Relaxed structures from a DFT study of Ni at the Σ3 (111)[1-10] symmetric tilt grain boundary in bcc W

They can include metastable forms and reference structures, such as a clean host or a free molecule. Learned potentials proposed many of the starting structures, and made any amorphous part.

A periodic cell (1 Ni and 120 W atoms), relaxed in r2SCAN with the first 20 atoms held:
121
Lattice="8.9633 0 0 4.4816 7.7624 0 0 0 28.1601" pbc="T T T"
W 0 0 0
W 4.482 0 0
W 2.241 3.881 0
W 6.722 3.881 0
W 4.482 2.587 1.243
W 8.963 2.587 1.243
W 6.722 6.469 1.243
W 11.204 6.469 1.243
W 2.241 1.294 1.998
W 6.722 1.294 1.998
W 4.482 5.175 1.998
W 8.963 5.175 1.998
W 2.241 1.294 26.162
W 6.722 1.294 26.162
W 4.482 5.175 26.162
W 8.963 5.175 26.162
W 4.482 2.587 26.917
W 8.963 2.587 26.917
W 6.722 6.469 26.917
W 11.204 6.469 26.917
W 2.241 3.88 2.889
W 6.723 3.881 2.889
W 4.482 7.762 2.888
W 8.963 7.761 2.888
W 4.482 2.586 3.845
W 8.964 2.585 3.849
W 6.722 6.467 3.849
W 11.205 6.467 3.849
W 2.24 1.29 4.728
W 6.724 1.29 4.728
W 4.482 5.174 4.728
W 8.964 5.172 4.73
W 2.241 3.877 5.633
W 6.724 3.877 5.633
W 4.482 7.758 5.634
W 8.964 7.758 5.633
W 4.483 2.584 6.551
W 8.964 2.585 6.563
W 6.724 6.465 6.563
W 11.204 6.465 6.563
W 2.236 1.286 7.462
W 6.729 1.286 7.462
W 4.482 5.177 7.461
W 8.964 5.171 7.466
W 6.73 3.881 8.381
W 11.199 3.881 8.381
W 4.483 7.759 8.387
W 8.964 7.751 8.382
W 4.483 2.583 9.232
W 8.964 2.581 9.302
W 6.722 6.465 9.302
W 11.207 6.465 9.302
W 2.227 1.28 10.178
W 6.739 1.28 10.178
W 4.483 5.186 10.178
W 8.964 5.169 10.194
W 6.735 3.881 11.118
W 11.195 3.881 11.118
W 8.965 7.743 11.119
W 4.483 7.756 11.162
W 4.483 2.58 11.814
W 8.964 2.58 12.062
W 6.723 6.461 12.063
W 11.205 6.461 12.063
W 2.257 1.295 12.82
W 6.709 1.295 12.82
W 4.484 5.151 12.82
W 8.965 5.167 12.829
Ni 4.482 2.579 14.08
W 6.75 3.89 14.08
W 11.177 3.89 14.08
W 8.964 7.724 14.08
W 4.482 7.755 14.08
W 2.255 1.295 15.34
W 6.707 1.295 15.34
W 4.48 5.151 15.34
W 8.963 5.167 15.331
W 8.963 2.58 16.097
W 6.722 6.461 16.097
W 11.204 6.461 16.097
W 4.481 2.58 16.346
W 6.733 3.881 17.042
W 11.193 3.881 17.042
W 8.963 7.743 17.041
W 4.481 7.756 16.998
W 2.225 1.28 17.982
W 6.737 1.28 17.982
W 4.481 5.186 17.982
W 8.963 5.17 17.966
W 4.481 2.583 18.928
W 8.963 2.581 18.858
W 6.72 6.465 18.858
W 11.206 6.465 18.858
W 6.729 3.881 19.779
W 11.197 3.882 19.779
W 4.481 7.759 19.773
W 8.963 7.751 19.778
W 2.235 1.286 20.698
W 6.728 1.286 20.698
W 4.482 5.177 20.698
W 8.963 5.171 20.694
W 4.481 2.584 21.609
W 8.963 2.585 21.597
W 6.723 6.465 21.597
W 11.203 6.465 21.597
W 2.24 3.877 22.527
W 6.723 3.877 22.527
W 4.481 7.758 22.526
W 8.963 7.758 22.527
W 2.239 1.29 23.432
W 6.724 1.29 23.432
W 4.481 5.174 23.432
W 8.963 5.172 23.43
W 4.481 2.586 24.315
W 8.963 2.585 24.311
W 6.722 6.467 24.311
W 11.204 6.467 24.311
W 2.24 3.88 25.271
W 6.723 3.88 25.271
W 4.481 7.762 25.272
W 8.963 7.761 25.272

A periodic cell (1 Ni and 119 W atoms), relaxed in r2SCAN with the first 20 atoms held:
120
Lattice="8.9633 0 0 4.4816 7.7624 0 0 0 28.1601" pbc="T T T"
W 0 0 0
W 4.482 0 0
W 2.241 3.881 0
W 6.722 3.881 0
W 4.482 2.587 1.243
W 8.963 2.587 1.243
W 6.722 6.469 1.243
W 11.204 6.469 1.243
W 2.241 1.294 1.998
W 6.722 1.294 1.998
W 4.482 5.175 1.998
W 8.963 5.175 1.998
W 2.241 1.294 26.162
W 6.722 1.294 26.162
W 4.482 5.175 26.162
W 8.963 5.175 26.162
W 4.482 2.587 26.917
W 8.963 2.587 26.917
W 6.722 6.469 26.917
W 11.204 6.469 26.917
W 2.241 3.88 2.913
W 6.723 3.88 2.912
W 4.482 7.761 2.914
W 8.964 7.761 2.914
W 4.482 2.585 3.869
W 8.964 2.585 3.869
W 6.723 6.466 3.869
W 11.205 6.466 3.87
W 2.241 1.29 4.768
W 6.723 1.291 4.77
W 4.484 5.17 4.77
W 8.963 5.17 4.77
W 2.242 3.876 5.679
W 6.723 3.876 5.678
W 4.482 7.757 5.678
W 8.965 7.757 5.678
W 4.484 2.584 6.616
W 8.963 2.584 6.616
W 6.724 6.462 6.616
W 11.206 6.464 6.611
W 2.242 1.288 7.508
W 6.724 1.287 7.521
W 4.482 5.17 7.521
W 8.965 5.17 7.521
W 2.242 3.882 8.456
W 6.724 3.876 8.462
W 4.478 7.755 8.456
W 8.97 7.755 8.456
W 4.475 2.576 9.366
W 8.973 2.576 9.366
W 6.724 6.471 9.366
W 11.206 6.463 9.38
W 2.244 1.286 10.219
W 6.724 1.292 10.263
W 4.488 5.165 10.262
W 8.96 5.165 10.262
W 0.038 0.012 11.234
W 4.448 0.013 11.235
W 2.244 3.831 11.236
W 6.725 3.873 11.203
W 11.206 6.459 12.131
W 4.452 2.56 12.208
W 8.998 2.56 12.205
W 6.725 6.496 12.206
Ni 2.243 1.282 12.675
W 6.726 1.286 12.843
W 4.487 5.165 12.842
W 8.964 5.165 12.842
W 2.241 3.869 14.078
W 6.723 3.873 14.105
W 4.486 7.758 14.076
W 8.96 7.758 14.078
W 2.24 1.287 15.091
W 6.72 1.275 15.302
W 4.471 5.172 15.301
W 8.969 5.173 15.301
W 4.45 2.563 16.005
W 8.991 2.563 16.003
W 6.721 6.495 16.004
W 11.203 6.46 16.062
W 0.011 0 16.936
W 4.468 0 16.937
W 2.239 3.86 16.936
W 6.721 3.874 16.948
W 2.239 1.288 17.861
W 6.721 1.294 17.906
W 4.485 5.167 17.906
W 8.957 5.167 17.906
W 4.474 2.579 18.795
W 8.968 2.579 18.796
W 6.721 6.471 18.795
W 11.203 6.464 18.799
W 2.24 3.876 19.703
W 6.721 3.878 19.705
W 4.483 7.76 19.703
W 8.96 7.76 19.703
W 2.24 1.289 20.632
W 6.722 1.289 20.642
W 4.481 5.171 20.642
W 8.963 5.171 20.643
W 4.48 2.584 21.546
W 8.963 2.584 21.546
W 6.721 6.466 21.546
W 11.203 6.465 21.551
W 2.24 3.876 22.482
W 6.722 3.877 22.483
W 4.482 7.758 22.483
W 8.962 7.759 22.483
W 2.24 1.291 23.391
W 6.722 1.291 23.393
W 4.482 5.172 23.393
W 8.962 5.172 23.393
W 4.481 2.585 24.29
W 8.963 2.585 24.29
W 6.722 6.467 24.29
W 11.204 6.466 24.289
W 2.24 3.88 25.247
W 6.722 3.88 25.249
W 4.481 7.762 25.247
W 8.963 7.762 25.247

A periodic cell (1 Ni and 120 W atoms), relaxed in r2SCAN with the first 20 atoms held:
121
Lattice="8.9633 0 0 4.4816 7.7624 0 0 0 28.1601" pbc="T T T"
W 0 0 0
W 4.482 0 0
W 2.241 3.881 0
W 6.722 3.881 0
W 4.482 2.587 1.243
W 8.963 2.587 1.243
W 6.722 6.469 1.243
W 11.204 6.469 1.243
W 2.241 1.294 1.998
W 6.722 1.294 1.998
W 4.482 5.175 1.998
W 8.963 5.175 1.998
W 2.241 1.294 26.162
W 6.722 1.294 26.162
W 4.482 5.175 26.162
W 8.963 5.175 26.162
W 4.482 2.587 26.917
W 8.963 2.587 26.917
W 6.722 6.469 26.917
W 11.204 6.469 26.917
W 0 0 2.89
W 6.724 3.882 2.889
W 11.203 3.882 2.889
W 8.963 7.761 2.889
W 4.481 2.589 3.84
W 8.963 2.589 3.853
W 6.723 6.468 3.853
W 11.202 6.468 3.852
W 2.238 1.293 4.732
W 6.724 1.293 4.732
W 4.481 5.178 4.732
W 8.963 5.175 4.737
W 0 0.001 5.639
W 6.727 3.884 5.639
W 11.198 3.885 5.639
W 8.963 7.757 5.639
W 4.481 2.589 6.525
W 8.963 2.588 6.573
W 6.722 6.471 6.573
W 11.204 6.471 6.573
W 2.222 1.285 7.462
W 6.74 1.285 7.462
W 4.481 5.198 7.461
W 8.962 5.177 7.486
W 8.962 0.002 8.418
W 6.728 3.888 8.396
W 11.196 3.888 8.395
W 8.962 7.757 8.396
W 4.481 2.591 9.107
W 8.963 2.594 9.328
W 6.724 6.468 9.329
W 11.2 6.468 9.329
W 2.255 1.304 10.182
W 6.707 1.304 10.182
W 4.481 5.158 10.184
W 8.962 5.176 10.208
W 4.481 0.007 11.196
W 8.962 0.001 11.189
W 2.246 3.878 11.197
W 6.717 3.878 11.197
Ni 4.483 2.585 11.393
W 8.962 2.601 12.089
W 6.734 6.461 12.088
W 11.191 6.461 12.088
W 2.237 1.292 12.785
W 6.725 1.291 12.786
W 4.481 5.179 12.787
W 8.963 5.175 12.847
W 4.48 2.587 13.634
W 4.481 7.76 14.126
W 6.759 3.901 14.172
W 11.164 3.902 14.172
W 8.962 7.716 14.171
W 2.207 1.273 15.316
W 6.753 1.273 15.316
W 4.48 5.209 15.318
W 8.961 5.172 15.363
W 8.962 2.578 16.126
W 6.716 6.47 16.125
W 11.208 6.47 16.125
W 4.48 2.585 16.182
W 6.727 3.882 17.036
W 11.197 3.882 17.036
W 4.481 7.76 17.025
W 8.962 7.754 17.036
W 2.242 1.294 17.97
W 6.719 1.294 17.97
W 4.481 5.17 17.97
W 8.963 5.174 17.985
W 4.481 2.586 18.894
W 8.962 2.586 18.861
W 6.721 6.467 18.861
W 11.204 6.468 18.861
W -0.001 0 19.768
W 6.723 3.882 19.775
W 11.202 3.882 19.775
W 8.963 7.761 19.774
W 2.235 1.289 20.693
W 6.727 1.289 20.693
W 4.481 5.179 20.694
W 8.963 5.174 20.697
W 4.481 2.586 21.596
W 8.963 2.585 21.596
W 6.721 6.468 21.596
W 11.205 6.468 21.596
W 2.241 3.878 22.522
W 6.722 3.878 22.522
W 4.481 7.761 22.523
W 8.963 7.761 22.523
W 2.241 1.292 23.431
W 6.722 1.292 23.431
W 4.481 5.174 23.431
W 8.963 5.174 23.43
W 4.481 2.587 24.314
W 8.963 2.587 24.31
W 6.722 6.467 24.31
W 11.204 6.468 24.31
W 2.24 3.881 25.272
W 6.723 3.881 25.271
W 4.481 7.762 25.27
W 8.963 7.762 25.272

A periodic cell (1 Ni and 119 W atoms), relaxed in r2SCAN with the first 20 atoms held:
120
Lattice="8.9633 0 0 4.4816 7.7624 0 0 0 28.1601" pbc="T T T"
W 0 0 0
W 4.482 0 0
W 2.241 3.881 0
W 6.722 3.881 0
W 4.482 2.587 1.243
W 8.963 2.587 1.243
W 6.722 6.469 1.243
W 11.204 6.469 1.243
W 2.241 1.294 1.998
W 6.722 1.294 1.998
W 4.482 5.175 1.998
W 8.963 5.175 1.998
W 2.241 1.294 26.162
W 6.722 1.294 26.162
W 4.482 5.175 26.162
W 8.963 5.175 26.162
W 4.482 2.587 26.917
W 8.963 2.587 26.917
W 6.722 6.469 26.917
W 11.204 6.469 26.917
W 0 -0.001 2.902
W 2.24 3.881 2.9
W 6.724 3.882 2.901
W 8.963 7.761 2.901
W 4.482 2.587 3.862
W 8.964 2.587 3.863
W 6.723 6.467 3.863
W 11.204 6.467 3.863
W 2.241 1.292 4.748
W 6.723 1.292 4.748
W 4.482 5.173 4.749
W 8.964 5.173 4.752
W 2.24 3.88 5.663
W 6.725 3.88 5.663
W 4.482 7.76 5.664
W 8.964 7.758 5.663
W 4.482 2.586 6.588
W 8.964 2.584 6.594
W 6.722 6.468 6.594
W 11.206 6.468 6.594
W 2.24 1.291 7.498
W 6.724 1.291 7.498
W 4.482 5.175 7.498
W 8.964 5.173 7.501
W 4.482 0.001 8.428
W 2.244 3.878 8.428
W 6.721 3.878 8.428
W 4.483 7.761 8.443
W 4.483 2.585 9.319
W 8.964 2.584 9.345
W 6.722 6.467 9.344
W 11.207 6.467 9.343
W 2.266 1.304 10.224
W 6.7 1.304 10.224
W 4.483 5.144 10.224
W 8.964 5.172 10.215
W 6.735 3.883 11.201
W 11.195 3.883 11.201
W 8.965 7.746 11.199
W 4.483 7.759 11.21
Ni 4.484 2.581 11.93
W 8.965 2.569 12.086
W 6.711 6.472 12.084
W 11.218 6.471 12.084
W 2.284 1.313 12.812
W 6.683 1.312 12.813
W 4.483 5.123 12.812
W 8.965 5.172 12.841
W 4.482 0.012 14.046
W 2.256 3.867 14.049
W 6.707 3.866 14.049
W 4.481 7.756 14.094
W 2.221 1.276 15.294
W 6.738 1.276 15.295
W 4.479 5.186 15.294
W 8.961 5.166 15.321
W 4.481 2.579 16.033
W 8.962 2.583 16.076
W 6.724 6.459 16.074
W 11.199 6.459 16.074
W 2.243 3.872 16.962
W 6.717 3.872 16.962
W 4.48 7.755 16.972
W 8.961 7.759 16.962
W 2.242 1.289 17.924
W 6.719 1.289 17.924
W 4.48 5.167 17.924
W 8.962 5.169 17.938
W 4.48 2.583 18.809
W 8.962 2.584 18.817
W 6.722 6.463 18.817
W 11.201 6.463 18.817
W 2.24 3.877 19.727
W 6.721 3.877 19.727
W 4.481 7.758 19.728
W 8.962 7.759 19.728
W 2.24 1.29 20.657
W 6.721 1.29 20.657
W 4.481 5.17 20.656
W 8.963 5.17 20.659
W 4.481 2.583 21.562
W 8.962 2.583 21.565
W 6.721 6.465 21.565
W 11.203 6.465 21.564
W 2.24 3.876 22.495
W 6.721 3.877 22.495
W 4.481 7.758 22.496
W 8.962 7.758 22.495
W 2.241 1.291 23.405
W 6.721 1.291 23.405
W 4.481 5.171 23.405
W 8.963 5.172 23.406
W 4.481 2.585 24.296
W 8.963 2.585 24.296
W 6.722 6.467 24.296
W 11.204 6.467 24.296
W 2.24 3.88 25.256
W 6.722 3.88 25.255
W 4.481 7.762 25.255
W 8.963 7.761 25.255

A periodic cell (1 Ni and 119 W atoms), relaxed in r2SCAN with the first 20 atoms held:
120
Lattice="8.9633 0 0 4.4816 7.7624 0 0 0 28.1601" pbc="T T T"
W 0 0 0
W 4.482 0 0
W 2.241 3.881 0
W 6.722 3.881 0
W 4.482 2.587 1.243
W 8.963 2.587 1.243
W 6.722 6.469 1.243
W 11.204 6.469 1.243
W 2.241 1.294 1.998
W 6.722 1.294 1.998
W 4.482 5.175 1.998
W 8.963 5.175 1.998
W 2.241 1.294 26.162
W 6.722 1.294 26.162
W 4.482 5.175 26.162
W 8.963 5.175 26.162
W 4.482 2.587 26.917
W 8.963 2.587 26.917
W 6.722 6.469 26.917
W 11.204 6.469 26.917
W 2.241 3.881 2.906
W 6.723 3.881 2.906
W 4.482 7.762 2.908
W 8.964 7.761 2.906
W 4.482 2.586 3.866
W 8.964 2.584 3.866
W 6.722 6.467 3.867
W 11.206 6.468 3.867
W 2.243 1.292 4.757
W 6.722 1.292 4.757
W 4.482 5.171 4.757
W 8.964 5.172 4.757
W 2.24 3.878 5.668
W 6.725 3.879 5.669
W 4.483 7.759 5.672
W 8.964 7.757 5.669
W 4.483 2.585 6.599
W 8.965 2.583 6.599
W 6.722 6.467 6.599
W 11.207 6.467 6.599
W 2.245 1.293 7.506
W 6.721 1.293 7.507
W 4.483 5.168 7.507
W 8.965 5.172 7.515
W 2.24 3.88 8.436
W 6.726 3.88 8.437
W 4.484 7.76 8.438
W 8.965 7.757 8.436
W 4.484 2.584 9.348
W 8.965 2.576 9.355
W 6.717 6.47 9.354
W 11.213 6.47 9.354
W 2.245 1.29 10.239
W 6.722 1.29 10.239
W 4.484 5.169 10.239
W 8.965 5.171 10.245
W 6.734 3.882 11.195
W 11.197 3.882 11.194
W 8.966 7.747 11.196
W 4.484 7.758 11.223
W 4.484 2.582 12.109
W 8.966 2.567 12.142
W 6.713 6.47 12.143
W 11.218 6.47 12.142
W 2.26 1.298 12.836
W 6.709 1.297 12.836
W 4.484 5.15 12.835
W 8.966 5.169 12.849
W 2.244 3.875 14.079
W 6.719 3.875 14.081
Ni 4.482 7.757 14.08
W 8.963 7.761 14.08
W 2.255 1.298 15.324
W 6.703 1.299 15.324
W 4.479 5.152 15.324
W 8.96 5.17 15.311
W 8.961 2.568 16.018
W 6.708 6.471 16.018
W 11.214 6.471 16.018
W 4.479 2.583 16.051
W 4.479 7.759 16.938
W 6.729 3.883 16.965
W 11.193 3.883 16.965
W 8.961 7.748 16.965
W 2.241 1.291 17.921
W 6.718 1.291 17.921
W 4.48 5.17 17.921
W 8.962 5.172 17.915
W 4.48 2.585 18.812
W 8.961 2.577 18.805
W 6.713 6.471 18.806
W 11.21 6.471 18.806
W 6.723 3.881 19.724
W 11.2 3.881 19.723
W 8.962 7.758 19.724
W 13.443 7.761 19.722
W 8.962 5.173 20.645
W 2.243 1.294 20.653
W 6.718 1.294 20.654
W 4.481 5.169 20.653
W 4.48 2.585 21.561
W 8.962 2.583 21.561
W 6.72 6.468 21.561
W 11.205 6.467 21.561
W 6.723 3.879 22.491
W 11.201 3.879 22.491
W 4.481 7.759 22.488
W 8.962 7.758 22.491
W 2.241 1.292 23.403
W 6.721 1.292 23.403
W 4.481 5.172 23.403
W 8.963 5.172 23.403
W 4.481 2.586 24.294
W 8.963 2.585 24.294
W 6.721 6.468 24.293
W 11.204 6.468 24.293
W 2.24 3.881 25.254
W 6.723 3.881 25.254
W 4.481 7.762 25.252
W 8.963 7.761 25.254

A slab (1 Ni and 119 W atoms), relaxed in r2SCAN with the first 20 atoms held:
120
Lattice="8.9633 0 0 4.4816 7.7624 0 0 0 39.32" pbc="T T F"
W 2.237 1.299 18.134
W 6.719 1.299 18.134
W 4.478 5.181 18.134
W 8.96 5.181 18.134
W 4.478 2.593 18.867
W 8.96 2.593 18.867
W 6.719 6.474 18.867
W 11.2 6.474 18.867
W 4.478 0.006 20.116
W 8.959 0.006 20.116
W 6.719 3.887 20.116
W 11.2 3.887 20.116
W 4.478 2.593 21.348
W 8.96 2.593 21.348
W 6.719 6.474 21.348
W 11.2 6.474 21.348
W 2.237 1.299 22.105
W 6.719 1.299 22.105
W 4.478 5.181 22.105
W 8.96 5.181 22.105
W 6.739 3.9 6.48
W 11.194 3.9 6.48
W 8.966 7.755 6.478
Ni 8.967 0.01 6.652
W 2.25 1.309 7.205
W 6.718 1.309 7.205
W 4.484 5.179 7.205
W 8.966 5.187 7.208
W 8.966 2.592 7.949
W 4.484 2.596 7.996
W 6.718 6.483 7.95
W 11.213 6.483 7.951
W 4.484 0.005 8.963
W 8.965 0.012 8.992
W 6.731 3.896 8.963
W 11.2 3.896 8.963
W 2.235 1.3 9.844
W 6.732 1.3 9.844
W 4.484 5.195 9.844
W 8.965 5.186 9.861
W 4.483 2.6 10.789
W 8.965 2.603 10.794
W 6.727 6.48 10.795
W 11.203 6.48 10.795
W 4.483 0.015 11.712
W 8.964 0.013 11.713
W 6.721 3.892 11.713
W 11.208 3.892 11.713
W 2.244 1.306 12.635
W 6.72 1.306 12.635
W 4.482 5.181 12.634
W 8.964 5.185 12.636
W 4.482 2.598 13.531
W 8.963 2.595 13.531
W 6.72 6.479 13.531
W 11.206 6.479 13.531
W 4.481 0.007 14.459
W 8.963 0.008 14.459
W 6.722 3.89 14.46
W 11.203 3.89 14.46
W 2.239 1.302 15.368
W 6.721 1.302 15.368
W 4.48 5.183 15.368
W 8.962 5.182 15.367
W 4.48 2.594 16.257
W 8.961 2.594 16.257
W 6.72 6.476 16.256
W 11.203 6.476 16.256
W 4.479 0.006 17.217
W 8.96 0.007 17.217
W 6.72 3.888 17.218
W 11.201 3.888 17.218
W 4.478 0.005 23.009
W 8.96 0.005 23.009
W 6.719 3.887 23.009
W 11.201 3.887 23.009
W 4.479 2.593 23.971
W 8.961 2.592 23.971
W 6.72 6.474 23.971
W 11.201 6.474 23.971
W 2.239 1.298 24.852
W 6.72 1.298 24.852
W 4.479 5.18 24.852
W 8.961 5.18 24.852
W 4.48 0.004 25.767
W 8.961 0.004 25.767
W 6.721 3.885 25.767
W 11.202 3.885 25.767
W 4.48 2.592 26.68
W 8.962 2.592 26.68
W 6.721 6.473 26.68
W 11.202 6.473 26.68
W 2.24 1.299 27.598
W 6.721 1.299 27.598
W 4.48 5.18 27.598
W 8.962 5.18 27.598
W 4.481 0.005 28.522
W 8.962 0.005 28.522
W 6.721 3.886 28.522
W 11.203 3.886 28.522
W 4.481 2.592 29.454
W 8.963 2.592 29.454
W 6.722 6.473 29.454
W 11.203 6.473 29.454
W 2.24 1.297 30.334
W 6.722 1.297 30.334
W 4.481 5.178 30.334
W 8.963 5.178 30.334
W 4.481 0.003 31.384
W 8.963 0.003 31.384
W 6.722 3.884 31.383
W 11.204 3.884 31.384
W 4.481 2.59 32.097
W 8.963 2.59 32.097
W 6.722 6.471 32.097
W 11.204 6.471 32.097
W 2.241 1.296 32.826
W 6.722 1.296 32.825
W 4.482 5.177 32.825
W 8.963 5.177 32.825

A slab (1 Ni and 120 W atoms), relaxed in r2SCAN with the first 20 atoms held:
121
Lattice="8.9633 0 0 4.4816 7.7624 0 0 0 39.32" pbc="T T F"
W 2.237 1.299 18.134
W 6.719 1.299 18.134
W 4.478 5.181 18.134
W 8.96 5.181 18.134
W 4.478 2.593 18.867
W 8.96 2.593 18.867
W 6.719 6.474 18.867
W 11.2 6.474 18.867
W 4.478 0.006 20.116
W 8.959 0.006 20.116
W 6.719 3.887 20.116
W 11.2 3.887 20.116
W 4.478 2.593 21.348
W 8.96 2.593 21.348
W 6.719 6.474 21.348
W 11.2 6.474 21.348
W 2.237 1.299 22.105
W 6.719 1.299 22.105
W 4.478 5.181 22.105
W 8.96 5.181 22.105
Ni 4.48 2.589 5.792
W 4.48 -0.001 6.437
W 6.721 3.883 6.435
W 11.201 3.883 6.435
W 13.443 7.762 6.463
W 2.248 1.302 7.183
W 6.71 1.302 7.183
W 4.479 5.164 7.184
W 8.961 5.176 7.193
W 8.961 2.591 7.899
W 6.724 6.469 7.897
W 11.198 6.469 7.897
W 4.479 2.589 8.085
W 4.479 0.005 8.959
W 8.961 0.003 8.959
W 2.241 3.883 8.96
W 6.718 3.883 8.96
W 2.228 1.291 9.858
W 6.731 1.291 9.858
W 4.479 5.19 9.859
W 8.961 5.178 9.854
W 4.479 2.592 10.832
W 8.961 2.594 10.787
W 6.721 6.473 10.786
W 11.201 6.472 10.786
W 4.479 0.004 11.707
W 8.961 0.005 11.712
W 6.721 3.887 11.707
W 11.2 3.887 11.707
W 2.235 1.295 12.634
W 6.723 1.295 12.634
W 4.479 5.183 12.635
W 8.961 5.179 12.633
W 4.479 2.592 13.533
W 8.96 2.594 13.527
W 6.721 6.472 13.527
W 11.2 6.472 13.527
W 4.479 0.005 14.459
W 8.96 0.004 14.459
W 6.719 3.885 14.459
W 11.201 3.885 14.459
W 2.237 1.298 15.363
W 6.72 1.298 15.363
W 4.479 5.181 15.364
W 8.96 5.18 15.363
W 4.478 2.593 16.261
W 8.96 2.592 16.258
W 6.72 6.474 16.258
W 11.201 6.474 16.258
W 4.478 0.006 17.216
W 8.96 0.006 17.217
W 6.719 3.887 17.216
W 11.201 3.887 17.216
W 4.478 0.006 23.009
W 8.96 0.006 23.009
W 6.719 3.887 23.009
W 11.201 3.887 23.009
W 4.478 2.593 23.971
W 8.96 2.593 23.971
W 6.719 6.474 23.971
W 11.2 6.474 23.971
W 2.237 1.299 24.852
W 6.719 1.299 24.851
W 4.478 5.18 24.852
W 8.96 5.18 24.852
W 4.478 0.005 25.767
W 8.96 0.004 25.767
W 6.719 3.886 25.767
W 11.2 3.886 25.767
W 4.478 2.592 26.68
W 8.96 2.592 26.68
W 6.719 6.474 26.68
W 11.2 6.474 26.68
W 2.237 1.3 27.598
W 6.719 1.3 27.598
W 4.478 5.181 27.598
W 8.959 5.181 27.597
W 4.478 0.006 28.522
W 8.959 0.006 28.522
W 6.719 3.887 28.522
W 11.2 3.887 28.522
W 4.478 2.593 29.453
W 8.959 2.593 29.453
W 6.719 6.474 29.453
W 11.2 6.474 29.453
W 2.237 1.298 30.334
W 6.719 1.298 30.334
W 4.478 5.179 30.334
W 8.959 5.179 30.334
W 4.478 0.004 31.383
W 8.959 0.004 31.383
W 6.719 3.885 31.383
W 11.2 3.885 31.383
W 4.478 2.591 32.097
W 8.959 2.591 32.097
W 6.718 6.472 32.097
W 11.2 6.472 32.097
W 2.237 1.297 32.825
W 6.718 1.297 32.825
W 4.478 5.178 32.825
W 8.959 5.178 32.825

A slab (1 Ni and 119 W atoms), relaxed in r2SCAN with the first 20 atoms held:
120
Lattice="8.9633 0 0 4.4816 7.7624 0 0 0 39.32" pbc="T T F"
W 2.237 1.299 18.134
W 6.719 1.299 18.134
W 4.478 5.181 18.134
W 8.96 5.181 18.134
W 4.478 2.593 18.867
W 8.96 2.593 18.867
W 6.719 6.474 18.867
W 11.2 6.474 18.867
W 4.478 0.006 20.116
W 8.959 0.006 20.116
W 6.719 3.887 20.116
W 11.2 3.887 20.116
W 4.478 2.593 21.348
W 8.96 2.593 21.348
W 6.719 6.474 21.348
W 11.2 6.474 21.348
W 2.237 1.299 22.105
W 6.719 1.299 22.105
W 4.478 5.181 22.105
W 8.96 5.181 22.105
W 0.057 0.037 6.535
W 4.415 0.038 6.535
W 2.237 3.811 6.535
W 6.718 3.883 6.51
W 6.718 1.28 7.194
W 4.463 5.186 7.194
W 8.974 5.186 7.194
Ni 2.235 1.296 7.498
W 4.466 2.582 7.856
W 8.97 2.583 7.857
W 6.718 6.486 7.854
W 11.2 6.471 7.9
W 0.021 0.018 8.989
W 4.452 0.018 8.99
W 2.237 3.857 8.989
W 6.718 3.885 8.982
W 6.718 1.301 9.835
W 4.48 5.178 9.835
W 8.957 5.178 9.835
W 2.237 1.299 9.946
W 4.47 2.589 10.787
W 8.966 2.589 10.787
W 6.718 6.483 10.786
W 11.2 6.475 10.784
W 6.718 3.887 11.706
W 11.2 3.903 11.719
W 8.972 7.761 11.719
W 13.428 7.761 11.719
W 2.237 1.299 12.641
W 6.718 1.299 12.632
W 4.478 5.18 12.632
W 8.959 5.179 12.632
W 4.479 2.594 13.528
W 8.958 2.594 13.528
W 6.718 6.473 13.528
W 11.2 6.474 13.535
W 4.477 0.005 14.459
W 8.96 0.005 14.459
W 6.719 3.886 14.457
W 11.2 3.885 14.458
W 2.237 1.299 15.372
W 6.719 1.301 15.365
W 4.48 5.179 15.365
W 8.958 5.179 15.365
W 4.478 2.593 16.259
W 8.959 2.593 16.259
W 6.719 6.473 16.259
W 11.2 6.474 16.258
W 4.479 0.005 17.217
W 8.959 0.005 17.218
W 6.719 3.887 17.218
W 11.2 3.888 17.218
W 4.478 0.006 23.008
W 8.96 0.006 23.008
W 6.719 3.887 23.008
W 11.201 3.887 23.008
W 4.479 2.593 23.97
W 8.96 2.593 23.97
W 6.719 6.474 23.97
W 11.201 6.474 23.971
W 2.238 1.299 24.851
W 6.719 1.299 24.851
W 4.479 5.18 24.851
W 8.96 5.18 24.851
W 4.479 0.004 25.766
W 8.96 0.004 25.766
W 6.719 3.886 25.767
W 11.201 3.885 25.766
W 4.479 2.592 26.68
W 8.96 2.592 26.68
W 6.72 6.473 26.68
W 11.201 6.473 26.68
W 2.238 1.299 27.597
W 6.72 1.299 27.597
W 4.479 5.181 27.597
W 8.961 5.181 27.597
W 4.479 0.006 28.522
W 8.961 0.006 28.522
W 6.72 3.887 28.522
W 11.201 3.887 28.522
W 4.479 2.592 29.453
W 8.961 2.592 29.453
W 6.72 6.474 29.453
W 11.202 6.474 29.453
W 2.238 1.297 30.334
W 6.72 1.298 30.334
W 4.479 5.179 30.334
W 8.961 5.179 30.334
W 4.479 0.004 31.383
W 8.961 0.004 31.383
W 6.72 3.885 31.383
W 11.202 3.885 31.383
W 4.479 2.591 32.097
W 8.961 2.591 32.097
W 6.72 6.472 32.097
W 11.202 6.472 32.097
W 2.239 1.297 32.825
W 6.72 1.297 32.825
W 4.479 5.178 32.825
W 8.961 5.178 32.825
